Relaxed surfaces of V2O5 (Pmmn)

Miller indices refer to the conventional cell with roughly a = 11.6 Å, b = 3.6 Å, c = 4.3 Å. A slab's termination, or an adsorbate's site, needn't be the most stable one. Unless it was free, the lattice is the bulk crystal's, which may come from another functional.

A (001) slab with H added as an adsorbate (HO40V16, net moment 1 μB), relaxed in r2SCAN+U with the first 20 atoms held:
57
Lattice="7.0977 0 0 0 11.5025 0 0 0 23.0757" pbc="T T F"
O 0.879 6.869 6
O 4.429 6.869 6
O 0.879 10.389 6
O 4.428 10.389 6
V 0.88 6.9 7.56
V 4.429 6.9 7.56
V 0.879 10.358 7.56
V 4.428 10.358 7.56
O 0.879 8.629 7.99
O 4.427 8.629 7.99
O 0.88 0.83 8.106
O 4.429 0.83 8.106
O 2.654 2.878 8.075
O 6.203 2.878 8.077
O 0.879 4.925 8.106
O 4.428 4.925 8.106
O 2.654 6.497 8.051
O 6.203 6.498 8.053
O 2.654 10.76 8.052
O 6.203 10.76 8.052
V 2.655 1.174 8.619
V 6.204 1.173 8.617
V 2.653 4.58 8.62
V 6.202 4.58 8.616
O 2.655 1.219 10.192
O 6.204 1.206 10.19
O 2.653 4.539 10.195
O 6.202 4.545 10.19
O 0.9 6.982 10.379
O 4.408 6.982 10.379
O 0.886 10.288 10.39
O 4.422 10.287 10.389
V 0.872 6.931 11.952
V 4.436 6.93 11.952
V 0.885 10.332 11.964
V 4.422 10.331 11.963
O 0.875 0.738 12.517
O 4.434 0.738 12.513
O 6.202 2.854 12.525
O 0.864 5 12.458
O 4.443 5.001 12.46
O 2.653 6.57 12.508
O 6.203 6.598 12.452
O 0.89 8.625 12.512
O 4.418 8.624 12.512
O 2.654 10.677 12.481
O 6.203 10.662 12.478
O 2.655 2.867 12.605
V 6.202 4.581 12.939
V 6.203 1.136 12.999
V 2.656 1.177 13.006
V 2.653 4.657 13.009
O 6.202 4.594 14.505
O 6.202 1.148 14.564
O 2.658 1.192 14.58
O 2.653 4.538 14.737
H 2.667 3.681 15.188

A (001) slab with H added as an adsorbate (HO40V16, net moment 1 μB), relaxed in r2SCAN+U with the first 20 atoms held:
57
Lattice="7.0977 0 0 0 11.5025 0 0 0 23.0757" pbc="T T F"
O 0.879 6.869 6
O 4.429 6.869 6
O 0.879 10.389 6
O 4.428 10.389 6
V 0.88 6.9 7.56
V 4.429 6.9 7.56
V 0.879 10.358 7.56
V 4.428 10.358 7.56
O 0.879 8.629 7.99
O 4.427 8.629 7.99
O 0.88 0.83 8.106
O 4.429 0.83 8.106
O 2.654 2.878 8.075
O 6.203 2.878 8.077
O 0.879 4.925 8.106
O 4.428 4.925 8.106
O 2.654 6.497 8.051
O 6.203 6.498 8.053
O 2.654 10.76 8.052
O 6.203 10.76 8.052
V 2.658 1.176 8.615
V 6.202 1.177 8.617
V 2.656 4.584 8.616
V 6.199 4.584 8.618
O 2.669 1.212 10.191
O 6.191 1.221 10.192
O 2.661 4.545 10.19
O 6.196 4.535 10.192
O 4.438 6.958 10.297
O 0.856 6.947 10.382
O 0.845 10.31 10.364
O 4.448 10.276 10.405
V 0.876 6.789 11.947
V 4.434 6.881 11.881
V 0.872 10.472 11.926
V 4.432 10.303 11.984
O 0.882 0.827 12.424
O 0.884 4.915 12.431
O 2.602 6.56 12.541
O 6.285 6.625 12.54
O 4.37 8.692 12.537
O 2.624 10.727 12.48
O 6.259 10.651 12.503
O 4.455 0.731 12.615
O 2.711 2.884 12.552
O 6.178 2.882 12.628
O 4.454 4.995 12.563
O 1.102 8.651 12.591
V 2.676 1.176 13.005
V 6.216 1.164 13.038
V 2.677 4.612 13.015
V 6.213 4.62 13.038
H 1.92 8.641 13.112
O 6.311 1.113 14.596
O 2.581 1.16 14.564
O 2.614 4.609 14.574
O 6.276 4.661 14.597
